Relaxed point defects in Mg2CdZn2Se5 (Imm2)

Each is one defect in a periodic cell, named by the atoms that it adds and removes. Nearby atoms may have rearranged, and its site needn't be the most stable one. Unless it was free, the lattice is the bulk crystal's, which may come from another functional.

Se in place of one Mg atom (Cd5Mg9Se26Zn10, charge -1, atomic moments summing to 0.6 μB), relaxed in r2SCAN+rVV10:
50
Lattice="-8.2327 0 -5.8914 -2.0582 10.2973 -2.9457 4.1163 0 -11.7828" pbc="T T T"
Se -4.864 4.905 -18.205
Zn -4.12 8.338 -17.599
Cd -4.1 0.196 -17.537
Se -4.094 2.308 -16.079
Se -4.024 6.465 -16.074
Zn -2.139 2.068 -14.713
Mg -6.12 6.14 -14.704
Mg -1.951 6.148 -14.678
Cd -2.018 10.285 -14.656
Cd -6.141 10.271 -14.648
Se 1.581 3.881 -13.68
Se -2.023 0.077 -13.322
Se -6.198 4.035 -13.235
Se -2.106 4.05 -13.217
Se -6.172 8.145 -13.096
Se -2.02 8.162 -13.08
Se 2.071 8.304 -13.105
Zn -8.242 8.207 -11.761
Zn -4.098 8.195 -11.751
Mg -4.155 4.128 -11.729
Mg -0.038 4.067 -11.718
Zn 0.04 8.244 -11.738
Se -8.287 10.258 -10.45
Se -4.108 10.268 -10.44
Se 0.036 10.287 -10.401
Se -8.205 6.223 -10.323
Se -4.131 6.238 -10.274
Se 0.038 6.22 -10.319
Se -4.101 2.107 -10.152
Se 0.057 2.092 -10.121
Cd -6.214 10.205 -8.855
Zn -2.03 2.039 -8.808
Zn 2.2 2.039 -8.808
Zn -6.151 2.055 -8.764
Mg -2.04 6.124 -8.823
Cd -2.04 10.254 -8.805
Mg -6.202 6.094 -8.74
Se -2.085 4.019 -7.355
Se -6.198 3.996 -7.333
Se -2.057 8.133 -7.243
Se -6.184 8.152 -7.206
Mg -0.029 4.1 -5.856
Zn -4.118 8.172 -5.855
Mg -4.159 4.104 -5.829
Se -4.075 10.219 -4.517
Se -4.012 6.242 -4.394
Se -4.181 2.015 -4.343
Se 0.022 2.075 -4.296
Zn -2.08 1.79 -3.085
Mg -1.916 6.211 -2.784

Se in place of one Mg atom (Cd5Mg9Se26Zn10, charge -3, atomic moments summing to 0.6 μB), relaxed in r2SCAN+rVV10:
50
Lattice="-8.2327 0 -5.8914 -2.0582 10.2973 -2.9457 4.1163 0 -11.7828" pbc="T T T"
Cd -6.123 10.115 -20.43
Zn -4.074 8.273 -17.599
Se -5.462 4.822 -17.009
Se -3.795 1.979 -16.175
Se -3.949 6.987 -15.605
Mg -6.222 6.124 -14.845
Zn -1.961 2.082 -14.67
Cd -6.156 10.238 -14.725
Mg -1.879 6.159 -14.595
Cd -2.011 10.27 -14.616
Se 1.768 3.829 -13.694
Se -1.961 0.087 -13.34
Se -6.172 4.07 -13.25
Se -1.986 4.061 -13.184
Se -6.236 8.142 -13.12
Se 2.076 7.967 -13.02
Se -1.917 8.192 -12.991
Mg -4.103 4.088 -11.79
Zn -8.26 8.209 -11.787
Zn -4.113 8.191 -11.842
Mg 0.219 4.273 -11.699
Zn 0.052 8.306 -11.533
Se -8.296 10.246 -10.487
Se -4.072 10.242 -10.481
Se -8.257 6.194 -10.368
Se -4.231 6.213 -10.338
Se -4.084 2.083 -10.173
Se 0.04 2.162 -10.198
Se -0.264 6.333 -10.148
Zn 2.361 2.943 -9.566
Cd -1.875 10.192 -8.953
Cd -6.208 10.165 -8.926
Zn -2.003 2.039 -8.845
Zn -6.155 2.109 -8.778
Mg -6.254 6.011 -8.781
Mg -2.277 6.136 -8.721
Se 2.195 0.174 -7.596
Se -6.359 3.99 -7.325
Se -2.126 3.986 -7.335
Se -6.199 8.101 -7.266
Se -2.13 8.178 -7.222
Mg -4.281 3.992 -5.919
Mg -0.016 4.047 -5.898
Zn -4.182 8.195 -5.849
Se -4.099 6.165 -4.504
Se -4.062 10.196 -4.49
Se -4.09 1.938 -4.404
Se 0.067 1.995 -4.377
Zn -2.01 1.812 -3.083
Mg -2.051 6.046 -2.956

Mg in place of one Se atom (Cd5Mg11Se24Zn10, charge +2), relaxed in r2SCAN+rVV10:
50
Lattice="-8.2327 0 -5.8914 -2.0582 10.2973 -2.9457 4.1163 0 -11.7828" pbc="T T T"
Se -6.091 8.245 -18.928
Zn -3.919 7.641 -17.908
Mg -4.044 4.03 -17.644
Mg -5.593 10.257 -17.309
Se -4.064 6.108 -16.126
Se -4.045 1.97 -15.975
Zn -1.88 2.586 -14.945
Mg -6.208 6.183 -14.691
Mg -1.972 6.293 -14.622
Se 1.762 0.005 -13.294
Se -6.177 4.018 -13.307
Se 2.115 4.037 -13.201
Se -2.013 4.145 -13.197
Se -2.074 8.39 -13.21
Se -6.114 8.14 -13.062
Cd -0.796 0.033 -12.159
Mg -4.144 4.102 -11.763
Mg 0.063 4.103 -11.68
Zn -8.191 8.234 -11.745
Zn -4.024 8.231 -11.725
Zn -0.126 8.271 -11.743
Cd -3.662 0.006 -11.528
Se -8.245 10.293 -10.424
Se -0.02 1.979 -10.287
Se -4.04 6.226 -10.341
Se -8.171 6.26 -10.281
Se 0.007 6.287 -10.343
Se 0.218 10.292 -10.342
Se -4.062 2.154 -10.11
Zn 1.908 2.013 -8.789
Zn -6.132 2.059 -8.785
Zn -1.962 2.083 -8.788
Mg -6.078 6.129 -8.845
Mg -2.026 6.166 -8.796
Se -1.959 0.009 -7.458
Se -1.976 4.058 -7.357
Se -6.114 4.048 -7.333
Se -6.054 8.175 -7.266
Se -2.023 8.171 -7.184
Cd -4.087 0.004 -5.922
Mg -4.023 4.186 -5.879
Cd 0.039 0.006 -5.755
Mg 0.045 4.133 -5.832
Zn -4.041 8.285 -5.787
Se -4.057 6.277 -4.371
Se -4 2.123 -4.316
Se 0.037 2.13 -4.225
Cd -2.19 10.254 -3.111
Mg -1.986 6.111 -2.917
Zn -1.991 2.02 -2.837

Mg in place of one Se atom (Cd5Mg11Se24Zn10, charge +4), relaxed in r2SCAN+rVV10:
50
Lattice="-8.2327 0 -5.8914 -2.0582 10.2973 -2.9457 4.1163 0 -11.7828" pbc="T T T"
Mg -4.111 4.539 -18.06
Zn -4.131 8.301 -17.771
Se -4.12 6.317 -16.303
Mg -6.186 6.097 -14.887
Mg -2.055 6.177 -14.851
Cd -2.066 10.196 -14.75
Zn -1.282 2.013 -14.479
Cd -6.199 9.962 -14.386
Se -2.213 0.075 -13.426
Se -6.053 3.938 -13.381
Se -2.217 3.974 -13.379
Se 1.986 4.001 -13.32
Mg -4.138 1.984 -13.193
Se -2.058 8.126 -13.189
Se 2.068 8.174 -13.217
Se -6.137 7.872 -13.043
Zn 0.014 8.241 -11.913
Mg -0.06 4.227 -11.832
Zn -8.235 8.21 -11.765
Zn -4.044 8.284 -11.779
Mg -4.133 4.432 -11.585
Se -4.171 2.119 -10.399
Se -0.183 2.12 -10.389
Se -0.024 6.314 -10.412
Se -8.242 6.23 -10.343
Se -4.072 6.438 -10.2
Zn -6.222 2.062 -8.919
Zn -2.16 2.088 -8.925
Cd -6.08 10.23 -8.865
Mg -6.196 6.208 -8.845
Mg -1.982 6.222 -8.79
Cd -2.064 10.27 -8.85
Zn 1.262 1.977 -8.581
Se -6.035 0.03 -7.607
Se 2.199 0.029 -7.562
Se -2.009 0.063 -7.607
Se -6.117 4.022 -7.476
Se -2.003 4.04 -7.487
Se -6.197 8.199 -7.254
Se -2.024 8.226 -7.238
Mg -4.06 4.224 -5.99
Zn -4.123 8.257 -5.954
Mg 0.003 4.164 -5.926
Se -3.931 2.148 -4.471
Se -4.115 6.284 -4.51
Se 0.051 2.13 -4.413
Cd -2.024 9.84 -3.389
Zn -1.931 2.071 -3.039
Mg -2.096 6.11 -3.006
Se -2.135 0.043 -1.703

Mg in place of one Se atom (Cd5Mg11Se24Zn10, charge -2), relaxed in r2SCAN+rVV10:
50
Lattice="-8.2327 0 -5.8914 -2.0582 10.2973 -2.9457 4.1163 0 -11.7828" pbc="T T T"
Mg -4.13 3.96 -17.606
Zn -3.62 8.208 -17.312
Mg -5.448 10.284 -17.28
Se -4.121 6.03 -16.184
Se -4.163 1.967 -16.009
Cd -3.164 10.286 -15.788
Cd 1.75 10.247 -14.795
Mg -6.168 6.169 -14.678
Mg -2.079 6.352 -14.681
Zn -1.599 2.045 -14.4
Cd -5.558 10.261 -14.403
Se 1.715 0.027 -13.396
Se -6.196 3.991 -13.287
Se -2.01 4.249 -13.273
Se -2.118 8.443 -13.265
Se 2.049 4.017 -13.235
Se -6.221 8.065 -12.966
Se 2.042 8.25 -13.046
Mg -4.08 4.055 -11.821
Zn -4.037 8.234 -11.795
Zn -0.161 8.294 -11.843
Mg -0.023 4.107 -11.689
Zn -8.249 8.226 -11.658
Se -4.047 6.199 -10.377
Se -0.087 1.97 -10.335
Se 0.031 6.302 -10.338
Se -8.326 10.285 -10.332
Se -8.282 6.201 -10.241
Se -4.162 2.19 -10.061
Zn 1.869 1.994 -8.905
Zn -2.004 2.083 -8.853
Mg -6.114 6.072 -8.906
Mg -2.015 6.205 -8.846
Zn -6.17 2.042 -8.72
Se -2.022 0.014 -7.472
Se 2.228 0.002 -7.461
Se -1.997 4.106 -7.401
Se -6.029 8.068 -7.387
Se -6.189 4.06 -7.316
Se -2.015 8.199 -7.217
Cd 0.09 0.017 -5.873
Mg 0.016 4.121 -5.852
Mg -4.061 4.277 -5.919
Zn -4.099 8.318 -5.896
Cd -4.104 0.008 -5.828
Se -3.979 2.248 -4.449
Se -4.09 6.341 -4.397
Se 0.043 2.112 -4.255
Zn -2.06 2.034 -2.957
Mg -2.081 6.188 -2.809

Mg in place of one Se atom (Cd5Mg11Se24Zn10, charge -4), relaxed in r2SCAN+rVV10:
50
Lattice="-8.2327 0 -5.8914 -2.0582 10.2973 -2.9457 4.1163 0 -11.7828" pbc="T T T"
Mg -4.209 4.066 -17.699
Zn -4.691 8.351 -17.189
Mg -2.807 10.192 -17.204
Se -4.168 6.065 -16.184
Se -4.259 2.133 -16.125
Mg -2.113 6.332 -14.718
Mg -6.141 6.192 -14.589
Cd 1.935 10.25 -14.641
Zn -2.407 1.911 -14.291
Se 1.985 3.999 -13.319
Se -2.076 4.248 -13.264
Se -6.159 4.058 -13.16
Se 1.868 8.035 -13.211
Se -6.167 8.291 -13.174
Se -2.038 8.16 -12.966
Cd -3.151 0.011 -12.617
Mg -0.044 4.132 -11.752
Zn -8.115 8.226 -11.76
Zn -4.184 8.199 -11.786
Mg -4.064 4.046 -11.698
Zn -0.013 8.305 -11.649
Cd -0.671 0.08 -11.483
Se -8.323 10.294 -10.42
Se -4.109 1.973 -10.255
Se -8.275 6.21 -10.276
Se -4.142 6.208 -10.282
Se 0.056 6.237 -10.261
Se 0.013 2.275 -10.018
Zn -6.07 2.051 -8.849
Zn -2.144 2.094 -8.849
Mg -6.195 6.191 -8.788
Mg -2.044 6.187 -8.841
Zn 2.048 2.022 -8.723
Se -2.031 0.007 -7.534
Se 2.258 0.024 -7.366
Se -6.224 4.062 -7.372
Se -2.094 4.098 -7.36
Se -6.134 8.214 -7.259
Se -1.964 8.178 -7.26
Zn -4.034 8.269 -5.985
Cd -4.106 0.014 -5.948
Cd 0.087 0.004 -5.949
Mg -4.161 4.114 -5.883
Mg -0.024 4.11 -5.857
Se -4.229 10.272 -4.588
Se -4.194 6.262 -4.508
Se -4.074 2.121 -4.342
Se 0.048 2.104 -4.3
Zn -2.022 1.993 -3.012
Mg -2.174 6.087 -2.989

Mg in place of one Se atom (Cd5Mg11Se24Zn10, charge +3, atomic moments summing to 0.3 μB), relaxed in r2SCAN+rVV10:
50
Lattice="-8.2327 0 -5.8914 -2.0582 10.2973 -2.9457 4.1163 0 -11.7828" pbc="T T T"
Zn -3.994 7.703 -17.922
Mg -4.063 4.065 -17.687
Mg -5.829 10.269 -17.4
Se -4.094 6.135 -16.17
Se -4.097 1.998 -16.037
Zn -1.937 2.534 -14.973
Mg -6.182 6.163 -14.695
Mg -1.999 6.202 -14.712
Se -6.142 4.069 -13.241
Se -2.035 4.102 -13.233
Se 2.104 4.06 -13.241
Se -6.125 8.132 -13.089
Se -2.088 8.165 -13.1
Se 2.074 8.235 -13.09
Mg 0.051 4.154 -11.772
Zn -8.199 8.208 -11.75
Mg -4.108 4.146 -11.742
Zn -4.119 8.238 -11.682
Zn -0.112 8.17 -11.688
Cd -4.08 0.009 -11.513
Cd 0.312 0.029 -11.495
Se -4.058 6.244 -10.314
Se 0.017 6.233 -10.3
Se -8.176 6.265 -10.282
Se -0.023 2.181 -10.157
Se -4.049 2.172 -10.138
Zn -6.128 2.089 -8.816
Mg -6.1 6.128 -8.83
Mg -2.038 6.154 -8.793
Cd -6.141 10.289 -8.848
Zn -2.046 2.066 -8.728
Zn 1.95 2.136 -8.743
Se -6.095 0.005 -7.554
Se -1.978 0.001 -7.463
Se 2.102 0.005 -7.464
Se -1.994 4.056 -7.353
Se -6.124 4.038 -7.346
Se -6.097 8.178 -7.256
Se -2.015 8.152 -7.198
Mg -4.044 4.144 -5.893
Zn -4.057 8.176 -5.855
Mg 0.033 4.157 -5.843
Cd -0.051 0.003 -5.709
Se -4.075 6.239 -4.404
Se -4.034 2.103 -4.315
Se 0.055 2.154 -4.26
Cd -2.036 10.262 -3.163
Mg -2.006 6.117 -2.967
Zn -1.989 2.121 -2.926
Se -2.142 0.007 -1.674

Mg in place of one Se atom (Cd5Mg11Se24Zn10, charge +1, atomic moments summing to 0.5 μB), relaxed in r2SCAN+rVV10:
50
Lattice="-8.2327 0 -5.8914 -2.0582 10.2973 -2.9457 4.1163 0 -11.7828" pbc="T T T"
Mg -4.072 4.103 -17.617
Zn -3.792 8.184 -17.597
Mg -5.532 10.21 -17.292
Se -0.321 10.278 -16.26
Se -4.055 6.202 -16.168
Se -4.045 1.965 -15.988
Cd -2.928 10.236 -15.168
Zn -1.885 2.584 -15.001
Mg -6.171 6.207 -14.715
Mg -1.997 6.267 -14.642
Se -6.172 4.028 -13.321
Se 2.105 4.016 -13.207
Se -2.008 4.109 -13.212
Se -2.094 8.359 -13.218
Se -6.135 8.148 -13.055
Se 2.087 8.198 -13.089
Mg -4.141 4.095 -11.773
Zn -0.085 8.256 -11.822
Mg 0.063 4.079 -11.67
Zn -8.192 8.229 -11.729
Zn -4.041 8.213 -11.732
Cd -3.612 0.072 -11.457
Se 0.015 6.28 -10.354
Se -8.265 10.279 -10.389
Se 0.249 10.269 -10.361
Se -0.009 1.949 -10.286
Se -8.19 6.236 -10.282
Se -4.05 6.21 -10.335
Se -4.106 2.213 -10.05
Zn 1.917 1.997 -8.786
Zn -1.959 2.08 -8.801
Mg -6.104 6.087 -8.84
Mg -2.014 6.167 -8.811
Cd -6.13 10.247 -8.85
Zn -6.173 2.044 -8.745
Cd -1.979 10.287 -8.738
Se -1.954 0.004 -7.468
Se -1.966 4.061 -7.365
Se -6.138 4.029 -7.302
Se -6.014 8.117 -7.304
Se -2 8.167 -7.197
Mg -4.021 4.186 -5.894
Mg 0.054 4.124 -5.837
Zn -4.044 8.271 -5.834
Se -4.061 6.265 -4.386
Se -3.992 2.117 -4.346
Se 0.026 2.11 -4.235
Cd -2.24 10.186 -3.077
Mg -2.003 6.123 -2.892
Zn -2.006 2.001 -2.839

Mg in place of one Se atom (Cd5Mg11Se24Zn10, charge -1, atomic moments summing to 0.5 μB), relaxed in r2SCAN+rVV10:
50
Lattice="-8.2327 0 -5.8914 -2.0582 10.2973 -2.9457 4.1163 0 -11.7828" pbc="T T T"
Mg -4.097 3.936 -17.649
Mg -5.466 10.23 -17.371
Zn -3.68 8.127 -17.269
Se -4.099 5.971 -16.168
Se -4.111 1.956 -16.002
Cd -3.127 10.229 -15.78
Cd 1.77 10.242 -14.817
Mg -6.163 6.178 -14.691
Mg -2.05 6.356 -14.687
Zn -1.714 2.126 -14.256
Se 1.714 0.019 -13.39
Se -6.192 4.002 -13.297
Se -2.119 8.47 -13.289
Se 2.065 4.018 -13.244
Se -2.002 4.299 -13.199
Se 2.057 8.224 -13.075
Se -6.167 8.15 -13.05
Zn -0.143 8.277 -11.872
Mg -4.107 4.106 -11.801
Zn -4.021 8.255 -11.794
Mg 0.023 4.117 -11.658
Zn -8.217 8.243 -11.713
Cd -3.688 0.07 -11.544
Se -4.06 6.242 -10.368
Se -8.313 10.282 -10.356
Se 0.191 10.292 -10.412
Se -0.059 1.964 -10.325
Se -8.238 6.226 -10.29
Se 0.024 6.322 -10.331
Se -4.12 2.21 -10.073
Zn 1.91 2.011 -8.909
Mg -6.117 6.1 -8.883
Zn -6.17 2.025 -8.756
Zn -1.964 2.087 -8.828
Mg -2.027 6.183 -8.83
Se -2.029 0.02 -7.459
Se -6.162 4.038 -7.351
Se -2.025 4.083 -7.367
Se -6.074 8.079 -7.329
Se -2.012 8.193 -7.223
Cd 0.075 0.008 -5.863
Mg 0.019 4.118 -5.859
Mg -4.089 4.209 -5.865
Zn -4.092 8.306 -5.896
Cd -4.116 0.002 -5.811
Se -4.078 6.322 -4.405
Se 0.027 2.109 -4.262
Se -4.096 2.193 -4.331
Zn -2.075 2.031 -2.953
Mg -2.041 6.168 -2.862

Mg in place of one Se atom (Cd5Mg11Se24Zn10, charge -3, atomic moments summing to 0.5 μB), relaxed in r2SCAN+rVV10:
50
Lattice="-8.2327 0 -5.8914 -2.0582 10.2973 -2.9457 4.1163 0 -11.7828" pbc="T T T"
Mg -4.225 4.092 -17.743
Zn -4.619 8.321 -17.284
Mg -2.825 10.265 -17.217
Se -4.256 2.146 -16.182
Se -4.18 6.08 -16.202
Mg -2.125 6.339 -14.723
Cd 1.929 10.243 -14.661
Mg -6.138 6.166 -14.574
Zn -2.484 2.024 -14.319
Se 1.964 4.008 -13.356
Se -6.141 4.027 -13.158
Se -2.089 4.279 -13.242
Se 1.878 8.038 -13.229
Se -6.141 8.283 -13.182
Se -2.027 8.159 -12.954
Cd -3.087 0.039 -12.727
Zn -8.11 8.238 -11.792
Zn -4.177 8.189 -11.767
Mg -4.072 4.072 -11.653
Mg -0.038 4.14 -11.745
Zn 0.006 8.275 -11.642
Cd -0.713 0.065 -11.403
Se -8.316 10.29 -10.423
Se -8.259 6.234 -10.303
Se -4.091 1.973 -10.24
Se -4.142 6.228 -10.24
Se 0.049 6.23 -10.233
Se 0.025 2.27 -10.014
Zn -6.075 2.039 -8.862
Cd -1.902 10.292 -8.89
Zn -2.126 2.092 -8.827
Mg -6.209 6.197 -8.771
Mg -2.047 6.166 -8.795
Zn 2.079 2.012 -8.744
Se -1.984 0 -7.51
Se 2.335 0.009 -7.383
Se -6.226 4.042 -7.388
Se -2.108 4.069 -7.311
Se -6.175 8.234 -7.238
Se -1.984 8.188 -7.246
Cd -4.088 0 -5.97
Zn -4.06 8.271 -5.968
Mg -4.198 4.075 -5.855
Mg -0.007 4.106 -5.851
Se -4.304 10.267 -4.554
Se -4.211 6.251 -4.52
Se -4.14 2.065 -4.288
Se 0.033 2.089 -4.296
Zn -2.035 1.977 -2.999
Mg -2.169 6.099 -3.029

Cd in place of one Se atom (Cd6Mg10Se24Zn10, charge +2), relaxed in r2SCAN+rVV10:
50
Lattice="-8.2327 0 -5.8914 -2.0582 10.2973 -2.9457 4.1163 0 -11.7828" pbc="T T T"
Zn -4.102 7.77 -17.966
Mg -4.125 4.073 -17.675
Cd -4.131 10.282 -16.514
Se -4.12 6.19 -16.191
Se -4.142 2.052 -16.084
Zn -2.059 2.504 -14.999
Mg -6.215 6.153 -14.722
Mg -2.028 6.21 -14.72
Se -6.183 4.055 -13.269
Se 2.063 4.057 -13.281
Se -2.059 4.096 -13.249
Se -6.144 8.129 -13.109
Se -2.066 8.164 -13.086
Se 2.032 8.197 -13.141
Mg -4.148 4.149 -11.772
Mg 0.03 4.13 -11.778
Zn -8.235 8.203 -11.772
Zn -4.12 8.248 -11.707
Zn -0.002 8.2 -11.717
Cd 0.215 0.007 -11.555
Cd -4.353 0.009 -11.505
Se 0.056 10.294 -10.454
Se -8.223 6.25 -10.316
Se -4.101 6.246 -10.329
Se -0.017 6.228 -10.325
Se -4.095 2.175 -10.152
Se -0.003 2.153 -10.161
Cd -6.195 10.294 -8.864
Zn -6.189 2.1 -8.811
Zn -2.051 2.056 -8.778
Zn 2.047 2.086 -8.778
Mg -6.155 6.145 -8.849
Mg -2.067 6.16 -8.812
Se -6.161 0.001 -7.559
Se -2.033 0.008 -7.48
Se -2.042 4.046 -7.379
Se -6.179 4.059 -7.36
Se -6.136 8.186 -7.257
Se -2.051 8.173 -7.238
Mg -4.095 4.126 -5.909
Mg -0.005 4.134 -5.866
Zn -4.075 8.198 -5.859
Cd 0.02 0 -5.845
Se -4.117 6.228 -4.441
Se -4.093 2.097 -4.302
Se 0.011 2.123 -4.296
Mg -2.057 6.158 -2.963
Cd -2.033 10.274 -3.013
Zn -2.019 2.089 -2.928
Se -2.112 0 -1.636

Cd in place of one Se atom (Cd6Mg10Se24Zn10, charge +4), relaxed in r2SCAN+rVV10:
50
Lattice="-8.2327 0 -5.8914 -2.0582 10.2973 -2.9457 4.1163 0 -11.7828" pbc="T T T"
Mg -4.099 4.568 -17.995
Zn -3.904 8.183 -17.685
Se -4.131 6.296 -16.21
Cd -4.11 0.178 -14.817
Mg -6.217 6.228 -14.769
Mg -2.024 6.181 -14.803
Zn -1.326 2.131 -14.418
Se -1.967 0.032 -13.389
Se -2.082 4.077 -13.351
Se 2.007 4.048 -13.265
Se -6.163 4.126 -13.318
Se -6.151 8.178 -13.158
Se -2.149 8.159 -13.195
Se 2.046 8.18 -13.129
Mg -4.114 4.146 -11.8
Mg -0.058 4.286 -11.788
Zn -0.207 8.181 -11.806
Zn -8.175 8.285 -11.817
Zn -4.152 8.27 -11.751
Cd 0.237 0.02 -11.574
Cd -4.127 0.059 -11.559
Se -4.087 6.266 -10.407
Se -0.179 2.212 -10.285
Se -0.036 6.332 -10.322
Se -8.226 6.352 -10.313
Se -4.15 2.21 -10.184
Mg -6.114 6.134 -8.922
Zn -6.189 2.115 -8.848
Zn -2.169 2.126 -8.788
Mg -2.104 6.209 -8.839
Cd -6.098 10.277 -8.841
Zn 1.322 2.185 -8.488
Se -2.005 0.046 -7.552
Se -6.057 0.061 -7.565
Se 1.968 0.058 -7.519
Se -6.124 4.062 -7.399
Se -2.026 4.106 -7.406
Se -6.123 8.151 -7.338
Se -2.023 8.198 -7.228
Zn -4.119 8.25 -5.967
Mg -4.07 4.228 -5.925
Mg 0.002 4.287 -5.902
Cd -0.23 0.045 -5.673
Se -4.108 6.326 -4.479
Se -3.941 2.157 -4.414
Se 0.072 2.243 -4.348
Cd -2.047 9.711 -3.49
Mg -2.073 6.055 -3.052
Zn -1.921 2.135 -3.007
Se -2.153 0.056 -1.721

Cd in place of one Se atom (Cd6Mg10Se24Zn10, charge -2), relaxed in r2SCAN+rVV10:
50
Lattice="-8.2327 0 -5.8914 -2.0582 10.2973 -2.9457 4.1163 0 -11.7828" pbc="T T T"
Mg -4.267 4.226 -17.813
Cd -4.536 10.063 -17.318
Zn -2.905 8.098 -17.016
Se -4.388 2.294 -16.253
Se -4.097 6.078 -16.124
Zn -2.222 2.145 -14.969
Cd -2.862 9.881 -14.982
Mg -6.174 6.164 -14.653
Mg -2.062 6.139 -14.581
Se 1.908 4.146 -13.378
Se 1.796 0.088 -13.349
Se -6.261 4.002 -13.26
Se -2.074 3.96 -13.276
Se -6.191 8.165 -13.068
Se -2.056 8.148 -13.01
Se 2.062 8.266 -13.03
Mg -4.152 4.016 -11.815
Cd 3.864 0.033 -11.714
Cd -3.547 0.093 -11.717
Mg -0.038 4.019 -11.708
Zn -4.135 8.221 -11.72
Zn -8.195 8.257 -11.722
Zn 0.011 8.305 -11.707
Se -4.076 6.149 -10.381
Se -8.361 10.292 -10.355
Se -0.089 1.914 -10.275
Se 0.035 6.213 -10.324
Se -8.307 6.252 -10.282
Se -4.214 2.142 -10.09
Zn -2.073 2.042 -8.863
Zn 1.908 1.989 -8.858
Mg -6.148 6.084 -8.94
Zn -6.253 2.03 -8.758
Mg -2.036 6.188 -8.849
Se -2.085 0.013 -7.454
Se -5.908 8.104 -7.461
Se 2.247 0.04 -7.389
Se -6.234 4.077 -7.376
Se -2.063 4.077 -7.411
Se -1.973 8.21 -7.259
Cd 0.078 0.04 -5.925
Mg -4.128 4.293 -5.937
Zn -4.009 8.436 -5.923
Cd -4.194 0.078 -5.818
Mg -0.06 4.136 -5.843
Se -4.183 6.402 -4.451
Se -4.128 2.291 -4.406
Se -0.056 2.12 -4.267
Zn -2.148 2.072 -2.947
Mg -2.15 6.336 -2.893

Cd in place of one Se atom (Cd6Mg10Se24Zn10, charge -4), relaxed in r2SCAN+rVV10:
50
Lattice="-8.2327 0 -5.8914 -2.0582 10.2973 -2.9457 4.1163 0 -11.7828" pbc="T T T"
Mg -4.24 4.092 -17.676
Zn -3.376 8.447 -16.894
Se -4.384 2.13 -16.153
Se -4.192 6.12 -16.191
Cd -5.521 10.295 -15.002
Cd -2.756 0.124 -14.839
Mg -2.149 6.425 -14.696
Cd 1.846 10.227 -14.681
Mg -6.185 6.16 -14.645
Zn -1.191 1.995 -13.877
Se 1.981 4.013 -13.33
Se -2.079 4.315 -13.255
Se -6.212 4.025 -13.215
Se 1.858 8.075 -13.17
Se -6.215 8.202 -13.124
Se -2.118 8.363 -13.059
Cd -0.607 0.026 -12.244
Mg -4.099 4.063 -11.773
Zn -4.166 8.263 -11.779
Mg -0.055 4.044 -11.722
Zn -8.196 8.236 -11.743
Zn -0.094 8.276 -11.739
Se -4.145 6.209 -10.351
Se -8.316 10.269 -10.377
Se -8.321 6.216 -10.289
Se 0.021 6.215 -10.309
Se 0.073 10.29 -10.337
Se -4.157 2.074 -10.183
Se -0.102 2.056 -10.124
Mg -6.198 6.084 -8.869
Mg -2.062 6.179 -8.888
Cd -2.069 10.286 -8.896
Zn -6.143 1.993 -8.809
Zn -2.13 2.044 -8.821
Zn 1.91 1.986 -8.797
Cd -6.304 10.278 -8.648
Se -2.19 0.003 -7.424
Se -6.259 4.01 -7.372
Se -2.088 4.105 -7.406
Se -6.08 8.038 -7.318
Se -1.986 8.16 -7.283
Zn -4.054 8.257 -5.982
Mg -0.049 4.124 -5.872
Mg -4.158 4.195 -5.939
Se -4.157 10.267 -4.653
Se -4.212 6.283 -4.49
Se -3.981 2.238 -4.408
Se 0.052 2.105 -4.323
Zn -2.007 1.998 -3.002
Mg -2.211 6.141 -2.943

Cd in place of one Se atom (Cd6Mg10Se24Zn10, charge +3, atomic moments summing to 0.5 μB), relaxed in r2SCAN+rVV10:
50
Lattice="-8.2327 0 -5.8914 -2.0582 10.2973 -2.9457 4.1163 0 -11.7828" pbc="T T T"
Mg -4.109 4.468 -17.93
Zn -4.015 8.191 -17.681
Se -4.127 6.266 -16.203
Cd -4.112 0.695 -15.165
Mg -6.221 6.221 -14.761
Mg -2.02 6.18 -14.784
Cd -1.961 10.276 -14.63
Zn -1.44 2.084 -14.454
Se -2.073 0.002 -13.403
Se -6.17 4.102 -13.317
Se -2.081 4.061 -13.339
Se 2.018 4.067 -13.291
Se -2.103 8.156 -13.168
Se -6.171 8.169 -13.133
Se 2.048 8.209 -13.093
Mg -4.121 4.137 -11.792
Mg -0.036 4.233 -11.793
Zn -4.134 8.247 -11.766
Zn -0.114 8.208 -11.796
Zn -8.216 8.254 -11.784
Cd -4.125 0.027 -11.606
Se -4.103 6.253 -10.384
Se -0.143 2.165 -10.281
Se -8.224 6.31 -10.309
Se -0.034 6.3 -10.339
Se -4.132 2.18 -10.192
Zn -6.172 2.103 -8.851
Mg -6.131 6.16 -8.881
Zn -2.138 2.103 -8.796
Mg -2.093 6.195 -8.841
Cd -6.108 10.253 -8.834
Zn 1.445 2.127 -8.543
Se -6.082 0.046 -7.554
Se -2.012 0.022 -7.545
Se 2.075 0.026 -7.526
Se -6.13 4.055 -7.389
Se -2.032 4.088 -7.403
Se -6.15 8.159 -7.273
Se -2.025 8.201 -7.252
Mg -4.071 4.209 -5.906
Mg -0.003 4.237 -5.891
Zn -4.092 8.25 -5.944
Cd -0.104 0.034 -5.779
Se -4.097 6.311 -4.466
Se -3.974 2.136 -4.397
Se 0.063 2.2 -4.339
Cd -2.045 9.99 -3.279
Zn -1.948 2.12 -2.996
Mg -2.064 6.167 -2.991
Se -2.126 0.051 -1.694
